Relaxed structures: P-1 Nb2Se9(001) on P4/nmm LaOF(001)

1 cell of Nb2Se9(001) on 4 of LaOF(001), with [100] along [100]; the film is strained by +0.1% and −4.3% in the plane and +1.5% along its normal. The learned potential PET-MAD placed the film on the substrate, for up to three pairs of terminations. DFT then relaxed up to 6 Å on each side of the interface, with the rest of the substrate held and the rest of the film rigid, and the same atoms of each slab alone.

The interface (32 F, 32 La, 12 Nb, 32 O and 54 Se atoms), relaxed in r2SCAN+rVV10:
162
Lattice="8.1174 0 0 0 8.1174 0 0 0 64.8" pbc="T T F"
F 0.025 4.056 6.669
F 4.084 4.056 6.669
F 0.025 8.115 6.669
F 4.084 8.115 6.669
La 4.057 2.022 8.025
La 8.116 2.022 8.025
La 4.057 6.081 8.025
La 8.116 6.081 8.025
O 2.029 2.029 9.18
O 6.087 2.029 9.18
O 2.029 6.087 9.18
O 6.087 6.087 9.18
O -0.001 0.001 9.421
O 4.058 0.001 9.421
O -0.001 4.059 9.421
O 4.058 4.059 9.421
La 2.024 -0.001 10.56
La 6.082 -0.001 10.56
La 2.024 4.058 10.56
La 6.082 4.058 10.56
F 0 0 12.22
F 4.059 0 12.22
F 2.029 2.029 12.22
F 6.088 2.029 12.22
F 0 4.059 12.22
F 4.059 4.059 12.22
F 2.029 6.088 12.22
F 6.088 6.088 12.22
La 0 2.029 13.864
La 4.059 2.029 13.864
La 0 6.088 13.864
La 4.059 6.088 13.864
O 0 0 15.119
O 4.059 0 15.119
O 2.029 2.029 15.119
O 6.088 2.029 15.119
O 0 4.059 15.119
O 4.059 4.059 15.119
O 2.029 6.088 15.119
O 6.088 6.088 15.119
La 2.029 0 16.373
La 6.088 0 16.373
La 2.029 4.059 16.373
La 6.088 4.059 16.373
F 0 0 18.017
F 4.059 0 18.017
F 2.029 2.029 18.017
F 6.088 2.029 18.017
F 0 4.059 18.017
F 4.059 4.059 18.017
F 2.029 6.088 18.017
F 6.088 6.088 18.017
La 0 2.029 19.662
La 4.059 2.029 19.662
La 0 6.088 19.662
La 4.059 6.088 19.662
O 0 0 20.916
O 4.059 0 20.916
O 2.029 2.029 20.916
O 6.088 2.029 20.916
O 0 4.059 20.916
O 4.059 4.059 20.916
O 2.029 6.088 20.916
O 6.088 6.088 20.916
La 2.029 0 22.171
La 6.088 0 22.171
La 2.029 4.059 22.171
La 6.088 4.059 22.171
F 0 0 23.815
F 4.059 0 23.815
F 2.029 2.029 23.815
F 6.088 2.029 23.815
F 0 4.059 23.815
F 4.059 4.059 23.815
F 2.029 6.088 23.815
F 6.088 6.088 23.815
La 4.084 2.013 25.398
La 8.08 2.046 25.454
La 8.111 6.028 25.53
La 4.057 6.07 25.487
O 2.046 2.002 26.605
O 6.061 2.001 26.627
O 4.057 4.022 26.659
O 6.075 6.066 26.681
O 8.11 4.015 26.831
O 2.037 6.061 26.802
O 4.063 8.115 26.832
O 8.101 8.112 26.778
La 2.004 0.074 27.912
La 2.113 3.903 27.986
La 6.102 8.115 27.985
La 5.984 3.991 28.056
F 1.626 1.922 29.377
F 6.44 1.945 29.356
F 4.019 3.833 29.419
F 6.155 6.12 29.498
Se 0.511 6.08 30.055
Se 2.825 6.52 30.61
Se 7.917 1.369 31.963
Se 5.11 0.154 32.08
Nb 1.022 7.467 32.123
Se 3.068 0.756 33.058
Se 7.299 5.98 33.358
Nb 6.719 0.322 34.251
Se 5.744 2.8 34.295
Se 0.896 6.968 34.626
Se 4.465 7.657 35.318
Se 7.714 2.445 35.485
Se 3.013 2.669 36.227
Nb 5.481 1.622 36.629
Se 6.413 7.326 36.674
Se 1.816 1.384 37.822
Se 5.64 3.909 38.073
Se 0.918 4.86 38.125
Se 2.939 5.996 38.258
Nb 3.056 3.459 38.836
Se 4.213 1.044 38.918
Se 6.641 1.971 38.991
Se 6.364 6.841 40.401
Se 0.646 7.761 40.46
Nb 1.825 5.358 40.565
Se 1.923 2.817 41.138
Se 3.951 3.936 41.281
Se 7.352 4.897 41.317
Se 3.077 7.424 41.582
Se 6.446 1.524 42.752
Nb 7.478 7.206 42.769
Se 1.828 6.199 43.189
Se 5.264 6.283 43.857
Se 0.291 1.211 43.985
Se 3.736 1.29 44.667
Nb 6.199 0.282 45.085
Se 7.226 5.964 45.094
Se 2.497 0.063 46.282
Se 6.321 2.588 46.534
Se 1.599 3.539 46.586
Se 3.62 4.675 46.719
Nb 3.737 2.138 47.297
Se 4.894 7.84 47.379
Se 7.322 0.65 47.452
Se 7.045 5.521 48.861
Se 1.327 6.44 48.921
Nb 2.506 4.037 49.026
Se 2.604 1.496 49.598
Se 4.632 2.615 49.742
Se 8.033 3.577 49.778
Se 3.758 6.103 50.042
Se 7.146 0.102 51.181
Nb 0.08 5.862 51.241
Se 2.559 4.858 51.646
Se 5.964 5.029 52.386
Se 1.063 8.044 52.388
Se 4.822 0.469 53.345
Se 7.944 4.586 53.515
Nb 7.065 7.098 53.631
Se 2.733 7.627 54.591
Se 7.38 1.094 55.227
Se 0.556 7.324 55.814
Nb 4.907 0.099 55.882
Se 5.784 6.006 55.917
Se 3.32 0.27 57.863
Se 5.327 1.424 57.988

The strained slab of P-1 Nb2Se9(001) alone (12 Nb and 54 Se atoms), relaxed in r2SCAN+rVV10:
66
Lattice="8.1174 0 0 0 8.1174 0 0 0 43.2" pbc="T T F"
Se 0.406 5.969 7.589
Se 2.434 7.077 7.676
Se 7.995 1.447 9.56
Nb 0.846 7.388 9.623
Se 5.205 0.179 9.679
Se 6.505 6.395 10.282
Se 3.023 8.089 10.886
Nb 6.801 0.385 11.848
Se 5.898 2.871 11.996
Se 0.91 7.021 12.149
Se 7.91 2.477 13.095
Se 4.699 7.572 13.096
Se 3.207 2.659 13.875
Nb 5.686 1.646 14.304
Se 6.72 7.408 14.326
Se 2.013 1.403 15.485
Se 5.837 3.928 15.737
Se 1.115 4.879 15.789
Se 3.136 6.015 15.922
Nb 3.254 3.478 16.5
Se 4.41 1.063 16.582
Se 6.839 1.99 16.655
Se 6.561 6.861 18.064
Se 0.844 7.78 18.124
Nb 2.022 5.377 18.229
Se 2.121 2.836 18.801
Se 4.148 3.956 18.945
Se 7.549 4.917 18.98
Se 3.274 7.444 19.245
Se 6.644 1.544 20.416
Nb 7.676 7.225 20.432
Se 2.025 6.218 20.852
Se 5.461 6.303 21.521
Se 0.488 1.23 21.649
Se 3.933 1.309 22.331
Nb 6.396 0.301 22.749
Se 7.423 5.983 22.758
Se 2.694 0.083 23.946
Se 6.518 2.607 24.198
Se 1.796 3.558 24.249
Se 3.817 4.694 24.383
Nb 3.935 2.157 24.96
Se 5.092 7.86 25.043
Se 7.52 0.669 25.116
Se 7.242 5.54 26.525
Se 1.525 6.459 26.585
Nb 2.703 4.056 26.69
Se 2.802 1.516 27.262
Se 4.829 2.635 27.406
Se 0.113 3.596 27.441
Se 3.955 6.123 27.706
Se 7.344 0.122 28.845
Nb 0.277 5.881 28.904
Se 2.756 4.877 29.309
Se 6.161 5.048 30.05
Se 1.26 8.063 30.052
Se 5.019 0.488 31.009
Se 0.024 4.605 31.178
Nb 7.262 7.117 31.295
Se 2.93 7.646 32.255
Se 7.578 1.113 32.89
Nb 5.104 0.118 33.545
Se 0.753 7.343 33.478
Se 5.981 6.026 33.58
Se 3.518 0.289 35.526
Se 5.525 1.444 35.651
